Relaxed point defects in Tl2GeO3 (Cmc21)

Each is one defect in a periodic cell, named by the atoms that it adds and removes. Nearby atoms may have rearranged, and its site needn't be the most stable one. Unless it was free, the lattice is the bulk crystal's, which may come from another functional.

One interstitial H atom (Ge8HO24Tl16, charge +1), loosely relaxed in r2SCAN+rVV10:
49
Lattice="7.8734 2.725 4.9711 7.8734 2.725 -4.9711 0 10.9 0" pbc="T T T"
Ge 7.888 12.577 -4.805
Ge 7.81 7.112 -4.715
H 9.066 5.198 -3.674
O 7.896 12.965 -3.01
O 9.203 4.627 -2.85
O 7.828 7.523 -2.936
O 6.199 4.413 -2.656
O 9.453 9.852 -2.637
O 6.341 9.956 -2.648
Tl 5.322 12.159 -2.539
Tl 5.277 6.736 -2.387
Tl 10.519 6.996 -2.384
Tl 10.434 12.126 -2.392
Ge 7.755 3.734 -2.329
Ge 7.869 9.225 -2.266
O 7.981 3.412 -0.568
O 7.872 8.84 -0.475
Tl 2.73 1.155 -0.223
O 6.385 6.38 -0.187
O 9.491 6.49 -0.154
O 1.59 9.198 -0.193
O 9.407 11.84 -0.158
O 6.315 11.969 -0.228
O 14.223 14.575 -0.178
O 14.096 9.246 -0.145
Tl 2.579 6.948 0.018
Tl 13.161 6.943 -0.024
Tl 5.38 9.654 0.036
Tl 13.2 12.304 0.031
O 1.369 3.398 0.082
Tl 5.311 4.151 0.096
Tl 10.465 4.234 0.068
Tl 10.453 9.584 0.083
Ge 7.904 7.133 0.193
Ge 7.882 12.614 0.157
O 7.869 13.003 1.943
O 7.891 7.492 1.991
O 9.467 4.436 2.344
O 6.358 4.529 2.338
O 9.457 9.889 2.336
O 6.362 9.902 2.358
Tl 10.428 12.14 2.427
Tl 5.337 6.793 2.472
Tl 5.331 12.159 2.538
Ge 7.883 3.775 2.683
Tl 10.379 6.725 2.677
Ge 7.907 9.182 2.694
O 7.877 3.372 4.462
O 7.996 8.759 4.476

One interstitial H atom (Ge8HO24Tl16, charge -1), loosely relaxed in r2SCAN+rVV10:
49
Lattice="7.8734 2.725 4.9711 7.8734 2.725 -4.9711 0 10.9 0" pbc="T T T"
Ge 7.831 7.174 -4.786
Ge 7.881 12.746 -4.633
O 7.821 7.619 -3.033
O 7.84 13.181 -2.883
O 9.719 4.142 -2.772
O 6.501 4.679 -2.653
Tl 10.42 6.544 -2.586
O 6.295 9.998 -2.611
O 9.354 10.057 -2.64
Tl 5.347 6.782 -2.371
Tl 5.456 12.319 -2.354
Tl 10.428 12.361 -2.405
Ge 7.846 9.274 -2.278
Ge 8.074 4.131 -2.077
O 8.652 5.668 -1.051
O 7.893 8.768 -0.538
O 7.843 3.352 -0.406
O 14.141 9.241 -0.193
Tl 2.613 1.283 -0.098
O 1.478 3.627 -0.072
O 1.568 9.334 -0.082
O 6.399 11.773 -0.114
O 9.49 11.931 -0.096
O 14.251 14.703 -0.119
Tl 5.387 4.287 0.006
O 6.293 6.574 -0.04
Tl 10.455 9.633 -0.024
Tl 10.476 4.202 0.13
Tl 2.503 7.034 0.142
Ge 8.022 7.008 0.11
Tl 5.362 9.513 0.067
Tl 13.237 12.448 0.063
Tl 13.26 6.963 0.155
Ge 7.902 12.573 0.231
H 9.585 7.173 0.382
O 7.812 7.435 2.016
O 7.894 12.966 2.031
O 9.329 4.574 2.246
O 6.259 4.436 2.329
O 6.337 9.894 2.333
O 9.415 9.882 2.263
Tl 5.309 6.77 2.47
Tl 10.42 12.118 2.53
Tl 5.376 12.169 2.527
Ge 7.88 9.138 2.628
Ge 7.835 3.78 2.67
Tl 10.416 6.78 2.731
O 7.927 8.847 4.44
O 7.883 3.486 4.469

One interstitial H atom (Ge8HO24Tl16, atomic moments summing to 0.8 μB), loosely relaxed in r2SCAN+rVV10:
49
Lattice="7.8734 2.725 4.9711 7.8734 2.725 -4.9711 0 10.9 0" pbc="T T T"
Ge 7.864 7.134 -4.787
Ge 7.874 12.611 -4.739
O 7.861 7.53 -3.001
O 7.866 12.987 -2.958
O 9.575 4.219 -2.717
O 6.232 4.302 -2.741
O 6.329 9.943 -2.633
O 9.42 9.929 -2.641
Tl 10.47 6.624 -2.493
Tl 5.264 6.668 -2.488
Tl 5.345 12.258 -2.463
Tl 10.414 12.272 -2.442
Ge 7.889 3.835 -2.274
Ge 7.873 9.219 -2.292
H 7.921 5.512 -1.865
O 7.874 3.386 -0.486
O 7.879 8.825 -0.504
O 6.329 6.426 -0.194
O 9.424 6.418 -0.181
O 1.549 9.183 -0.155
O 14.184 9.157 -0.167
O 6.309 11.906 -0.162
O 9.416 11.879 -0.167
O 14.206 14.626 -0.167
Tl 2.598 1.388 -0.075
O 1.526 3.656 -0.142
Tl 13.163 6.874 -0.059
Tl 5.322 9.633 -0.01
Tl 10.436 9.632 -0.018
Tl 5.321 4.154 0.067
Tl 10.455 4.151 0.112
Tl 2.557 6.929 0.091
Tl 13.202 12.367 0.068
Ge 7.876 7.133 0.186
Ge 7.869 12.592 0.189
O 7.866 7.506 1.976
O 7.877 12.967 1.984
O 6.329 4.482 2.322
O 9.417 4.475 2.331
O 6.334 9.915 2.302
O 9.439 9.884 2.304
Tl 5.315 6.76 2.511
Tl 5.32 12.146 2.52
Tl 10.422 12.136 2.518
Tl 10.411 6.759 2.557
Ge 7.871 3.757 2.683
Ge 7.879 9.208 2.665
O 7.87 3.393 4.472
O 7.885 8.821 4.455
